Relaxed structures from a DFT study of Ti on Al's site in Al7BN8 (Cm)

They can include metastable forms and reference structures, such as a clean host or a free molecule. Learned potentials proposed many of the starting structures, and made any amorphous part.

A periodic cell (Al41B6N48Ti, charge -1), relaxed in r2SCAN:
96
Lattice="9.7657 0 0.0055 4.8829 -9.1373 0.0027 -0.0177 0 -10.5579" pbc="T T T"
Al 4.994 -6.12 -10.531
N 12.887 -6.14 -10.511
N 8.004 -2.999 -10.512
Al 9.876 -3.017 -10.528
N 3.191 -0.001 -10.501
Ti 5.329 -0.001 -10.447
N 5.487 -7.658 -9.631
Al 7.39 -7.654 -9.634
N 10.36 -7.421 -9.57
Al 2.479 -4.632 -9.638
N 5.483 -4.583 -9.636
N 10.367 -4.553 -9.633
Al 7.362 -4.507 -9.634
N 5.479 -1.715 -9.574
Al 2.506 -1.485 -9.637
Al 7.385 -1.463 -9.553
N 10.368 -1.478 -9.628
Al 12.266 -7.676 -9.55
Al 4.95 -4.581 -7.854
Al 9.834 -4.556 -7.852
N 7.91 -7.743 -7.778
Al 4.943 -7.592 -7.845
Al 9.829 -7.595 -7.815
N 3.038 -4.663 -7.799
N 7.924 -4.477 -7.795
Al 4.949 -1.541 -7.817
Al 9.824 -1.544 -7.842
N 3.031 -1.399 -7.782
N 12.809 -7.363 -7.712
N 7.924 -1.775 -7.716
Al 7.376 0 -7.119
N 5.701 -9.136 -7.016
N 10.403 -9.136 -6.997
N 5.546 -6.085 -6.98
Al 7.381 -6.096 -6.971
N 10.584 -6.061 -6.981
B 12.241 -6.067 -6.976
N 5.7 -3.075 -6.984
B 7.357 -3.072 -6.976
N 10.428 -3.05 -6.978
Al 2.497 -3.043 -6.974
B 2.451 -0.001 -7
N 12.754 -6.058 -5.375
N 7.87 -3.081 -5.379
N 2.987 -0.002 -5.394
Al 4.882 -6.091 -5.269
Al 9.764 -3.047 -5.267
Al 0.113 0.001 -5.274
Al 4.889 0 -5.278
N 8.007 0 -5.323
N 8.017 -6.091 -5.239
Al 9.893 -6.074 -5.244
Al 5.01 -3.063 -5.246
N 3.134 -3.047 -5.242
N 5.511 -7.596 -4.37
Al 7.387 -7.59 -4.362
N 10.383 -7.628 -4.373
Al 12.267 -7.641 -4.418
Al 2.503 -1.549 -4.365
N 5.501 -1.508 -4.375
Al 7.386 -1.497 -4.42
N 10.393 -1.541 -4.367
N 5.5 -4.602 -4.338
Al 7.38 -4.605 -4.341
Al 2.498 -4.534 -4.344
N 10.383 -4.534 -4.335
N 12.836 -7.723 -2.596
Al 4.979 -7.627 -2.596
Al 9.844 -7.597 -2.595
Al 4.961 -4.563 -2.568
Al 9.843 -4.574 -2.565
Al 4.96 -1.54 -2.597
Al 9.862 -1.51 -2.593
N 7.954 -1.417 -2.597
N 7.933 -7.492 -2.515
N 7.926 -4.689 -2.497
N 3.045 -4.45 -2.499
N 3.049 -1.648 -2.519
N 10.648 -9.136 -1.858
B 7.397 -0.001 -1.852
N 5.71 -6.095 -1.733
B 7.342 -6.078 -1.701
N 10.433 -6.093 -1.712
Al 12.28 -6.126 -1.688
B 2.46 -3.062 -1.704
N 5.551 -3.043 -1.715
Al 7.397 -3.014 -1.69
N 10.593 -3.04 -1.729
N 0.688 0.001 -1.722
Al 2.545 -0.001 -1.669
N 7.812 -0.001 -0.328
N 7.855 -6.074 -0.119
N 2.973 -3.065 -0.122
Al 9.748 -6.029 -0.004
Al 4.865 -3.108 -0.007
Al 9.739 0.001 -0.013

A periodic cell (Al41B6N48Ti, charge -1, atomic moments summing to 1.2 μB), relaxed in r2SCAN:
96
Lattice="9.7657 0 0.0055 4.8829 -9.1373 0.0027 -0.0177 0 -10.5579" pbc="T T T"
N 8.018 -9.135 -10.501
Ti 10.122 -9.125 -10.524
Al 5.012 -6.102 -10.535
N 12.902 -6.11 -10.521
N 8.02 -3.027 -10.524
Al 9.895 -3.031 -10.529
Al 9.689 0.001 -10.503
Al 7.382 -7.651 -9.628
N 5.499 -7.632 -9.637
Al 12.315 -7.615 -9.567
N 10.411 -7.452 -9.57
Al 2.488 -4.611 -9.64
N 5.493 -4.569 -9.632
N 10.376 -4.566 -9.629
Al 7.371 -4.526 -9.636
N 5.524 -1.686 -9.578
Al 2.504 -1.486 -9.631
Al 7.419 -1.523 -9.572
N 10.384 -1.502 -9.634
Al 4.913 -7.64 -7.865
Al 4.945 -4.6 -7.853
Al 9.793 -1.496 -7.864
N 7.932 -7.745 -7.781
Al 9.848 -7.595 -7.818
N 3.03 -4.652 -7.797
N 7.916 -4.486 -7.794
Al 9.828 -4.537 -7.85
Al 4.967 -1.54 -7.827
N 3.051 -1.395 -7.783
N 12.777 -7.357 -7.715
N 7.89 -1.78 -7.72
Al 7.429 -0.001 -7.081
N 10.448 -9.136 -7.013
N 5.533 -6.117 -6.994
Al 7.372 -6.112 -6.972
N 10.576 -6.046 -6.986
B 12.219 -6.045 -6.968
N 5.693 -3.09 -6.99
B 7.334 -3.092 -6.971
Al 2.487 -3.025 -6.974
N 10.414 -3.018 -6.991
N 0.848 0 -7.001
B 2.468 -0.003 -6.994
N 12.752 -6.058 -5.369
N 7.868 -3.08 -5.373
N 3.005 -0.001 -5.392
Al 4.882 -6.099 -5.275
Al 9.886 -6.068 -5.251
Al 5.004 -3.069 -5.254
Al 9.764 -3.038 -5.273
Al 0.131 0 -5.263
Al 4.905 -0.001 -5.296
N 8.021 0 -5.299
N 8.012 -6.095 -5.24
N 3.129 -3.043 -5.243
N 5.508 -7.597 -4.353
Al 7.385 -7.593 -4.362
N 10.385 -7.623 -4.388
Al 12.267 -7.639 -4.403
Al 2.501 -1.546 -4.364
N 5.502 -1.515 -4.39
Al 7.385 -1.499 -4.406
N 10.39 -1.541 -4.351
N 5.497 -4.606 -4.343
Al 7.377 -4.61 -4.345
Al 2.494 -4.529 -4.348
N 10.379 -4.531 -4.339
N 12.829 -7.726 -2.571
Al 4.973 -7.631 -2.576
Al 9.835 -7.596 -2.614
Al 4.961 -4.564 -2.571
Al 9.845 -4.576 -2.567
Al 4.952 -1.547 -2.615
Al 9.858 -1.508 -2.573
N 7.949 -1.415 -2.573
N 7.925 -7.494 -2.515
N 7.928 -4.695 -2.502
N 3.045 -4.447 -2.505
N 3.041 -1.647 -2.518
N 5.758 -0.003 -1.927
B 7.35 -0.002 -1.835
N 5.718 -6.092 -1.734
B 7.348 -6.085 -1.704
N 10.434 -6.099 -1.714
Al 12.281 -6.115 -1.692
B 2.465 -3.056 -1.705
N 5.552 -3.043 -1.721
Al 7.397 -3.026 -1.696
N 10.6 -3.046 -1.729
N 0.654 0 -1.681
Al 2.514 0 -1.667
N 12.647 -9.136 -0.246
N 7.876 -6.083 -0.118
N 2.992 -3.056 -0.122
Al 9.768 -6.046 0.004
Al 4.885 -3.087 -0.002

A periodic cell (Al41B6N48Ti, charge -3), relaxed in r2SCAN:
96
Lattice="9.7657 0 0.0055 4.8829 -9.1373 0.0027 -0.0177 0 -10.5579" pbc="T T T"
Al 4.981 -6.082 -10.521
N 12.874 -6.061 -10.503
Al 4.786 -3.061 -10.5
Al 9.901 -3.053 -10.535
N 8.011 -3.043 -10.516
Al 0.093 -0.013 -10.539
N 2.995 -0.047 -10.393
N 5.472 -7.613 -9.604
Al 7.344 -7.64 -9.589
N 10.371 -7.556 -9.625
Al 12.277 -7.578 -9.626
N 5.499 -4.562 -9.63
N 10.378 -4.589 -9.621
Al 2.531 -4.493 -9.576
Al 7.365 -4.533 -9.626
N 5.511 -1.555 -9.644
Al 7.404 -1.54 -9.627
N 10.379 -1.533 -9.603
Al 2.527 -1.637 -9.525
Al 4.832 -4.493 -7.878
Al 4.822 -1.59 -7.88
N 7.888 -7.655 -7.756
Al 9.794 -7.657 -7.842
Al 4.911 -7.569 -7.832
N 12.768 -7.563 -7.772
Al 9.859 -4.574 -7.84
N 7.931 -4.423 -7.783
N 7.929 -1.659 -7.774
Al 9.859 -1.527 -7.831
N 2.948 -4.911 -7.704
N 2.949 -1.193 -7.656
Al 2.566 -3.057 -7.153
N 5.65 -9.084 -6.982
B 12.185 -6.167 -6.964
N 10.535 -6.146 -6.979
N 5.496 -6.034 -6.991
Al 7.34 -6.031 -6.966
N 10.444 -3.054 -6.993
N 5.739 -3.039 -6.979
B 7.337 -3.038 -6.983
N 5.498 -0.047 -6.998
Al 7.34 -0.046 -6.96
B 7.306 -9.069 -6.947
N 12.717 -6.149 -5.352
N 7.873 -3.037 -5.37
N 7.846 -9.086 -5.335
Al 4.848 -6.076 -5.269
N 3.132 -3.07 -5.334
Al 9.773 -3.05 -5.285
Al 4.86 -0.01 -5.266
Al 4.975 -9.121 -5.239
N 7.988 -6.06 -5.239
Al 9.862 -6.113 -5.232
Al 5 -3.038 -5.25
N 7.979 -0.008 -5.222
N 5.485 -7.571 -4.361
Al 2.487 -4.552 -4.411
N 10.368 -4.554 -4.361
Al 2.486 -1.577 -4.432
N 10.379 -1.543 -4.392
N 10.348 -7.654 -4.324
Al 12.242 -7.664 -4.294
Al 7.355 -7.545 -4.338
N 5.487 -4.582 -4.339
Al 7.364 -4.576 -4.34
N 5.481 -1.499 -4.329
Al 7.373 -1.496 -4.312
Al 5.048 -7.615 -2.555
Al 9.82 -4.613 -2.58
N 3.024 -4.504 -2.582
Al 4.929 -4.515 -2.561
N 2.941 -1.771 -2.613
Al 9.937 -1.524 -2.582
Al 9.77 -7.725 -2.525
N 12.921 -7.726 -2.494
N 7.832 -7.364 -2.513
N 7.905 -4.655 -2.505
Al 4.881 -1.43 -2.531
N 8.041 -1.418 -2.513
N 6.038 0 -1.85
B 2.436 -3.073 -1.806
N 10.554 -3.093 -1.754
B 12.397 -9.129 -1.73
B 7.315 -6.07 -1.729
N 10.415 -6.139 -1.72
Al 12.274 -6.108 -1.69
N 5.691 -6.044 -1.712
N 5.521 -2.995 -1.689
Al 7.377 -3.004 -1.682
N 0.755 -0.006 -1.714
Al 2.677 -0.036 -1.676
N 2.937 -3.069 -0.307
N 12.854 -9.131 -0.07
N 7.875 -6.088 -0.09
Ti 5.005 -0.006 -0.141
Al 9.774 -6.065 0.006

A periodic cell (Al41B6N48Ti, charge -3, atomic moments summing to 1.4 μB), relaxed in r2SCAN:
96
Lattice="9.7657 0 0.0055 4.8829 -9.1373 0.0027 -0.0177 0 -10.5579" pbc="T T T"
Al 5.007 -6.124 -10.523
Al 9.751 -6.06 -10.536
N 12.901 -6.142 -10.513
Al 4.868 -3.078 -10.538
N 8.018 -2.996 -10.515
Al 9.889 -3.014 -10.52
N 3.153 -0.001 -10.508
Al 9.657 0 -10.467
Al 7.419 -7.661 -9.634
N 5.537 -7.628 -9.636
Al 2.484 -4.634 -9.639
N 5.491 -4.587 -9.638
N 10.374 -4.551 -9.636
Al 7.367 -4.504 -9.635
Al 2.536 -1.479 -9.636
N 10.418 -1.509 -9.633
Al 12.293 -7.701 -9.52
N 10.403 -7.408 -9.535
N 5.521 -1.73 -9.538
Al 7.41 -1.437 -9.523
Al 4.862 -7.677 -7.888
Al 4.935 -4.609 -7.859
Al 9.82 -4.529 -7.857
Al 9.744 -1.461 -7.884
N 7.94 -7.757 -7.764
Al 9.863 -7.589 -7.82
N 3.023 -4.621 -7.796
N 7.909 -4.518 -7.793
Al 4.981 -1.55 -7.823
N 3.059 -1.382 -7.766
N 12.754 -7.273 -7.671
N 7.869 -1.864 -7.676
Al 7.45 0 -7.192
N 5.52 -6.132 -6.997
Al 7.359 -6.136 -6.979
N 10.562 -6.016 -6.964
B 12.211 -6.019 -6.964
N 5.681 -3.123 -6.966
B 7.327 -3.119 -6.966
Al 2.475 -3.003 -6.982
N 10.403 -3.004 -6.994
N 0.871 -0.001 -6.991
B 2.471 -0.001 -6.997
N 5.567 0 -7.008
N 12.748 -6.031 -5.353
N 7.865 -3.106 -5.357
N 3.016 -0.001 -5.368
Al 4.875 -6.104 -5.28
Al 4.988 -3.08 -5.25
Al 9.757 -3.033 -5.278
Al 0.124 0 -5.278
Al 4.916 0 -5.298
N 8.017 0 -5.335
N 7.996 -6.094 -5.235
Al 9.871 -6.057 -5.248
N 3.113 -3.043 -5.238
N 5.51 -7.6 -4.357
Al 7.384 -7.597 -4.354
N 10.38 -7.609 -4.397
Al 12.265 -7.634 -4.439
Al 2.501 -1.541 -4.358
N 5.497 -1.527 -4.399
Al 7.383 -1.503 -4.441
N 10.393 -1.537 -4.354
N 5.488 -4.613 -4.331
Al 7.369 -4.612 -4.328
Al 2.487 -4.525 -4.33
N 10.371 -4.524 -4.329
N 12.838 -7.705 -2.621
Al 4.973 -7.636 -2.577
Al 9.836 -7.594 -2.613
Al 4.96 -4.563 -2.556
Al 9.843 -4.573 -2.553
Al 4.952 -1.542 -2.616
Al 9.856 -1.501 -2.573
N 7.956 -1.434 -2.623
N 7.926 -7.492 -2.515
N 7.927 -4.69 -2.491
N 3.045 -4.448 -2.494
N 3.042 -1.647 -2.518
N 10.657 -9.136 -1.993
B 7.362 -0.001 -1.882
N 5.715 -6.092 -1.729
B 7.349 -6.08 -1.69
N 10.436 -6.098 -1.711
Al 12.284 -6.135 -1.684
B 2.467 -3.058 -1.693
N 5.553 -3.038 -1.713
Al 7.401 -3.003 -1.686
N 10.598 -3.043 -1.726
N 0.655 0.001 -1.68
Al 2.515 0 -1.639
N 7.777 -0.001 -0.378
N 7.876 -6.065 -0.127
N 2.993 -3.073 -0.131
Ti 5.421 -0.001 -0.002

A periodic cell (Al41B6N48Ti, charge -2, atomic moments summing to 0.8 μB), relaxed in r2SCAN:
96
Lattice="9.7657 0 0.0055 4.8829 -9.1373 0.0027 -0.0177 0 -10.5579" pbc="T T T"
Ti 10.194 -9.133 -10.518
Al 5.011 -6.11 -10.528
N 12.903 -6.139 -10.509
N 8.02 -2.999 -10.511
Al 9.894 -3.026 -10.524
N 3.169 0 -10.505
Al 9.654 0 -10.472
Al 7.401 -7.655 -9.628
N 5.523 -7.628 -9.639
N 10.411 -7.449 -9.568
Al 2.489 -4.629 -9.634
N 5.491 -4.57 -9.632
N 10.375 -4.567 -9.63
Al 7.372 -4.509 -9.63
N 5.528 -1.687 -9.573
Al 2.52 -1.484 -9.63
N 10.405 -1.509 -9.635
Al 12.339 -7.696 -9.52
Al 7.451 -1.442 -9.523
Al 4.875 -7.662 -7.879
Al 4.937 -4.608 -7.851
Al 9.756 -1.475 -7.875
N 7.943 -7.75 -7.776
Al 9.864 -7.592 -7.815
N 3.026 -4.624 -7.794
N 7.912 -4.514 -7.791
Al 9.821 -4.529 -7.849
Al 4.984 -1.545 -7.821
N 3.063 -1.39 -7.778
N 12.756 -7.278 -7.675
N 7.87 -1.86 -7.678
Al 7.456 -0.001 -7.173
N 10.457 -9.136 -7.015
N 5.525 -6.13 -6.995
Al 7.365 -6.13 -6.974
N 10.565 -6.026 -6.977
B 12.218 -6.014 -6.957
N 5.683 -3.111 -6.979
B 7.333 -3.124 -6.958
Al 2.481 -3.008 -6.976
N 10.408 -3.006 -6.992
N 0.862 0 -6.998
B 2.473 -0.002 -6.998
N 12.749 -6.035 -5.356
N 7.867 -3.103 -5.359
N 3.012 -0.001 -5.386
Al 4.878 -6.102 -5.276
Al 9.876 -6.062 -5.25
Al 4.994 -3.075 -5.252
Al 9.761 -3.035 -5.274
Al 0.126 0 -5.273
Al 4.913 -0.001 -5.304
N 8.02 0 -5.334
N 8.002 -6.097 -5.234
N 3.119 -3.041 -5.237
N 5.509 -7.6 -4.354
Al 7.384 -7.598 -4.359
N 10.383 -7.618 -4.397
Al 12.268 -7.636 -4.436
Al 2.5 -1.541 -4.362
N 5.501 -1.519 -4.398
Al 7.386 -1.502 -4.437
N 10.392 -1.537 -4.35
N 5.492 -4.609 -4.336
Al 7.373 -4.613 -4.332
Al 2.491 -4.525 -4.334
N 10.376 -4.528 -4.333
N 12.827 -7.717 -2.609
Al 4.969 -7.636 -2.576
Al 9.831 -7.595 -2.621
Al 4.959 -4.564 -2.565
Al 9.842 -4.574 -2.562
Al 4.948 -1.544 -2.622
Al 9.853 -1.502 -2.572
N 7.946 -1.423 -2.61
N 7.922 -7.493 -2.514
N 7.925 -4.692 -2.49
N 3.042 -4.447 -2.493
N 3.038 -1.649 -2.518
N 5.742 0 -1.95
B 7.349 -0.001 -1.88
N 5.715 -6.091 -1.731
B 7.348 -6.08 -1.694
N 10.434 -6.1 -1.718
Al 12.283 -6.133 -1.684
B 2.465 -3.06 -1.696
N 5.551 -3.039 -1.721
Al 7.399 -3.007 -1.686
N 10.597 -3.046 -1.728
N 0.651 0 -1.669
Al 2.515 -0.002 -1.655
N 7.734 0.001 -0.36
N 7.879 -6.074 -0.119
N 2.997 -3.066 -0.122
Al 9.773 -6.052 0.005
Al 4.891 -3.082 0.003

A periodic cell (Al41B6N48Ti, atomic moments summing to 0.8 μB), relaxed in r2SCAN:
96
Lattice="9.7657 0 0.0055 4.8829 -9.1373 0.0027 -0.0177 0 -10.5579" pbc="T T T"
Ti 10.054 -9.132 -10.523
Al 5.013 -6.104 -10.539
N 12.905 -6.082 -10.535
N 8.023 -3.056 -10.537
Al 9.896 -3.033 -10.536
N 3.099 0 -10.501
Al 9.727 0.001 -10.548
N 5.475 -7.646 -9.63
Al 7.366 -7.649 -9.63
Al 12.272 -7.544 -9.612
N 10.393 -7.449 -9.574
Al 2.487 -4.599 -9.645
N 5.493 -4.572 -9.633
N 10.377 -4.566 -9.631
Al 7.369 -4.54 -9.642
N 5.511 -1.685 -9.579
Al 7.389 -1.595 -9.614
Al 2.485 -1.49 -9.632
N 10.358 -1.49 -9.627
Al 4.953 -4.587 -7.857
Al 9.836 -4.55 -7.855
N 7.915 -7.737 -7.785
Al 4.958 -7.604 -7.848
Al 9.827 -7.601 -7.823
N 12.808 -7.487 -7.778
N 3.035 -4.694 -7.798
N 7.919 -4.446 -7.796
N 7.924 -1.652 -7.781
Al 4.946 -1.535 -7.829
Al 9.84 -1.533 -7.845
N 3.035 -1.402 -7.787
N 5.707 -9.136 -7.009
N 5.543 -6.092 -6.988
Al 7.382 -6.089 -6.973
N 10.595 -6.071 -6.997
B 12.22 -6.085 -6.982
N 5.711 -3.064 -7
B 7.338 -3.054 -6.985
Al 2.498 -3.049 -6.976
N 10.426 -3.044 -6.985
B 2.454 -0.002 -6.99
N 5.539 0.001 -7.006
Al 7.381 -0.001 -6.976
N 12.754 -6.087 -5.39
N 7.871 -3.052 -5.393
N 2.989 -0.001 -5.398
Al 4.886 -6.096 -5.273
Al 9.898 -6.078 -5.252
Al 5.016 -3.059 -5.254
N 3.141 -3.049 -5.252
Al 9.769 -3.042 -5.27
Al 0.135 0 -5.257
Al 4.888 0 -5.28
N 8.023 -0.001 -5.252
N 8.023 -6.089 -5.249
N 5.509 -7.592 -4.357
Al 7.387 -7.585 -4.365
N 10.386 -7.628 -4.375
Al 12.267 -7.643 -4.368
N 5.503 -4.601 -4.351
Al 7.383 -4.602 -4.359
Al 2.501 -4.536 -4.363
Al 2.503 -1.554 -4.368
N 5.503 -1.508 -4.377
Al 7.385 -1.496 -4.37
N 10.391 -1.545 -4.354
N 10.386 -4.537 -4.349
Al 4.979 -7.625 -2.579
Al 9.841 -7.595 -2.6
Al 4.966 -4.561 -2.578
Al 9.848 -4.575 -2.576
Al 4.959 -1.543 -2.602
Al 9.863 -1.513 -2.577
N 12.834 -7.734 -2.53
N 7.93 -7.494 -2.518
N 7.931 -4.695 -2.517
N 3.049 -4.445 -2.52
N 3.046 -1.646 -2.522
N 7.953 -1.405 -2.532
N 5.785 0 -1.891
B 7.357 -0.002 -1.795
N 5.721 -6.09 -1.738
B 7.346 -6.09 -1.714
N 10.435 -6.092 -1.715
Al 12.279 -6.096 -1.7
B 2.464 -3.05 -1.716
N 5.553 -3.045 -1.716
Al 7.397 -3.043 -1.702
N 10.604 -3.045 -1.734
N 0.665 0 -1.706
Al 2.52 -0.001 -1.68
N 7.865 -6.09 -0.118
N 2.983 -3.049 -0.122
N 7.803 -0.001 -0.104
Al 9.756 -6.042 -0.004
Al 4.873 -3.094 -0.005

A periodic cell (Al104B15N120Ti, charge +1), relaxed in r2SCAN:
240
Lattice="9.7746 -9.1373 5.2844 -9.7746 -9.1373 -5.2844 4.8652 -9.1373 -10.5552" pbc="T T T"
Al 0.06 -22.855 -13.136
Al 0.063 -19.789 -13.129
N -1.859 -19.671 -13.07
Al 0.1 -16.755 -13.109
Al -4.824 -16.743 -13.112
Al 0.067 -13.686 -13.132
N -1.838 -16.88 -13.025
N 0.811 -21.321 -12.291
N 0.651 -18.279 -12.265
N -4.231 -15.226 -12.274
N 0.813 -15.218 -12.284
B -2.452 -18.318 -12.235
Al -2.395 -15.196 -12.235
N 2.971 -21.323 -10.676
N -1.916 -18.286 -10.668
N 2.97 -15.227 -10.676
N -1.915 -12.181 -10.679
Al -4.899 -15.226 -10.553
Al -0.014 -12.179 -10.555
N 3.139 -24.37 -10.534
Al 0.122 -21.323 -10.532
Al -0.013 -18.279 -10.547
N 3.127 -18.274 -10.531
N -1.756 -15.226 -10.523
Al 0.123 -15.224 -10.524
N 3.127 -12.178 -10.533
N 5.516 -25.915 -9.634
Al 2.487 -22.877 -9.644
N 5.496 -22.814 -9.633
N 0.607 -19.774 -9.634
Al 2.488 -19.766 -9.643
N 5.491 -19.822 -9.634
N 0.603 -16.778 -9.636
Al 2.486 -16.784 -9.643
N -4.278 -16.725 -9.64
Al -2.399 -16.721 -9.639
N 5.488 -16.725 -9.635
N -4.277 -13.729 -9.639
Al -2.396 -13.732 -9.636
N 0.606 -13.675 -9.634
Al 2.487 -13.669 -9.644
N 5.488 -13.729 -9.633
N 0.603 -10.681 -9.636
Al 2.481 -10.692 -9.642
N 5.489 -10.632 -9.631
Al 4.95 -22.851 -7.854
Al 0.069 -19.81 -7.856
Al 4.951 -19.784 -7.856
Al 9.834 -19.804 -7.851
Al 4.949 -16.763 -7.857
Al 0.068 -16.739 -7.856
Al 9.833 -16.738 -7.852
Al -4.816 -13.693 -7.861
Al 0.068 -13.714 -7.856
Al 4.949 -13.696 -7.855
Al -4.814 -10.674 -7.868
Al 4.946 -10.678 -7.851
Al 0.067 -10.646 -7.858
N 3.037 -22.97 -7.799
N 7.923 -22.714 -7.794
N 7.916 -19.921 -7.797
N 3.034 -19.672 -7.799
N 3.032 -16.876 -7.801
N -1.85 -16.625 -7.799
N 7.915 -16.625 -7.797
N -1.85 -13.828 -7.797
N 7.917 -13.831 -7.798
N 3.032 -13.578 -7.8
N -6.732 -10.784 -7.81
N 3.034 -10.78 -7.8
N -1.851 -10.531 -7.801
N 3.043 -7.493 -7.802
N 0.657 -21.321 -6.992
Al 2.497 -21.32 -6.983
N 5.704 -21.319 -7.013
B 7.333 -21.309 -6.988
N 10.423 -21.314 -6.985
N 0.819 -18.274 -7.016
B 2.449 -18.274 -7
N 5.54 -18.273 -6.994
Al 7.38 -18.272 -6.979
N 10.587 -18.271 -7.007
N -4.067 -15.226 -7.018
B -2.436 -15.228 -6.997
N 0.656 -15.227 -6.995
Al 2.496 -15.228 -6.987
N 5.703 -15.229 -7.015
B 7.332 -15.23 -6.995
N 10.422 -15.228 -6.986
B -7.318 -12.186 -7.005
N -4.229 -12.18 -6.997
Al -2.387 -12.181 -6.982
N 0.818 -12.18 -7.015
B 2.448 -12.18 -6.999
N 5.541 -12.185 -6.991
Al 7.381 -12.194 -6.97
N -4.067 -9.133 -7.029
B -2.432 -9.135 -7.007
N 0.65 -9.135 -6.989
Al 2.49 -9.139 -6.978
N 5.706 -9.144 -7.002
N 2.978 -18.274 -5.4
N 12.749 -18.27 -5.389
N -1.907 -15.227 -5.4
N 7.86 -15.23 -5.397
N -6.786 -12.184 -5.403
N 2.976 -12.176 -5.404
N -1.923 -9.133 -5.398
N 2.977 -6.091 -5.4
N 3.135 -21.323 -5.258
Al 5.011 -21.319 -5.255
Al 0.127 -18.273 -5.26
Al 4.878 -18.273 -5.279
N 8.017 -18.272 -5.253
Al 9.892 -18.271 -5.251
Al -0.009 -15.227 -5.281
N 3.134 -15.224 -5.261
Al 5.011 -15.226 -5.26
Al 9.759 -15.227 -5.272
Al -4.886 -12.188 -5.281
N -1.749 -12.182 -5.257
Al 0.127 -12.18 -5.258
Al 4.876 -12.184 -5.276
N -6.619 -9.168 -5.28
Al -4.706 -9.15 -5.269
Al -0.014 -9.133 -5.274
N 3.131 -9.135 -5.255
Al 0.124 -6.09 -5.256
N 8.019 -12.184 -5.247
Al 5.005 -9.139 -5.243
N 0.615 -19.821 -4.359
Al 2.495 -19.832 -4.375
N 5.497 -19.77 -4.358
Al 7.378 -19.761 -4.364
Al -2.39 -16.782 -4.369
N 5.496 -16.775 -4.36
Al 7.378 -16.782 -4.364
N 0.615 -16.724 -4.362
Al 2.494 -16.716 -4.382
N 10.379 -16.724 -4.35
Al 12.256 -16.717 -4.359
N -4.269 -13.68 -4.359
Al -2.388 -13.673 -4.368
N 0.613 -13.73 -4.363
Al 2.492 -13.73 -4.382
N 5.499 -13.68 -4.359
Al 7.38 -13.677 -4.362
N 10.383 -13.734 -4.351
Al -7.278 -10.661 -4.354
N -4.271 -10.689 -4.355
Al -2.384 -10.698 -4.361
N 5.495 -10.689 -4.354
N 0.608 -10.631 -4.359
Al 2.49 -10.625 -4.366
Ti -7.195 -7.625 -4.357
N -4.306 -7.583 -4.357
Al -2.39 -7.577 -4.364
N 0.608 -7.637 -4.357
Al 2.49 -7.645 -4.364
N 0.611 -4.543 -4.358
Al 2.493 -4.535 -4.365
Al 7.376 -10.701 -4.349
Al 0.072 -16.761 -2.589
Al 9.843 -16.762 -2.572
Al 4.963 -16.733 -2.585
Al 0.072 -13.685 -2.588
Al 4.962 -13.711 -2.585
Al 9.844 -13.694 -2.573
Al 0.078 -10.669 -2.579
Al 4.958 -10.645 -2.576
Al 0.073 -7.601 -2.579
Al 4.959 -7.623 -2.576
Al 0.078 -4.579 -2.579
N -1.84 -16.875 -2.523
N 7.925 -16.876 -2.517
N 3.04 -16.614 -2.527
N 3.04 -13.828 -2.537
N -1.841 -13.58 -2.521
N 7.926 -13.578 -2.517
N -1.84 -10.786 -2.52
N 7.926 -10.786 -2.511
N 3.041 -10.532 -2.523
N 3.041 -7.737 -2.521
N -1.851 -7.487 -2.522
N -1.839 -4.69 -2.519
N 3.041 -4.439 -2.52
N 0.835 -15.224 -1.75
B 2.451 -15.213 -1.787
N 0.665 -18.271 -1.719
Al 2.498 -18.276 -1.741
Al -2.378 -15.228 -1.705
N 5.551 -15.223 -1.72
Al 7.395 -15.224 -1.704
N 10.594 -15.228 -1.728
B 12.224 -15.226 -1.711
B -2.424 -12.184 -1.718
N 0.665 -12.182 -1.716
Al 2.504 -12.178 -1.708
N 5.709 -12.182 -1.734
B 7.341 -12.18 -1.713
Al -2.372 -9.141 -1.7
N 0.824 -9.134 -1.737
B 2.455 -9.133 -1.72
N 5.545 -9.135 -1.712
Al 7.386 -9.136 -1.697
B -2.42 -6.083 -1.713
N 0.661 -6.091 -1.715
Al 2.502 -6.09 -1.704
Al -2.376 -3.04 -1.703
N 0.828 -3.042 -1.736
N 3.004 -15.191 -0.145
N 7.87 -12.179 -0.115
N 2.986 -9.133 -0.123
Al 0.142 -15.206 0.004
Al 4.923 -15.201 -0.005
N 8.015 -15.226 0.028
Al 0.003 -12.177 -0.001
N 3.148 -12.173 0.017
Al 5.027 -12.172 0.024
Al 9.769 -12.181 0.007
Al 0.139 -9.136 0.022
Al 4.886 -9.133 0.004
N 8.026 -9.135 0.028
Al 0.004 -6.09 0.002
N 3.144 -6.092 0.02
Al 5.021 -6.09 0.025
Al 0.136 -3.048 0.021
Al -0.002 -0.019 -0.012
N 5.512 -13.72 0.928
Al 7.396 -13.728 0.921
Al 2.504 -13.635 0.928
Al 2.506 -10.682 0.911
N 5.506 -10.628 0.926
Al 7.387 -10.624 0.918
Al 2.504 -7.58 0.912
N 5.505 -7.638 0.925
Al 2.503 -4.608 0.913
Al 9.848 -10.651 2.701
N 7.935 -10.53 2.764
B 7.349 -9.133 3.562
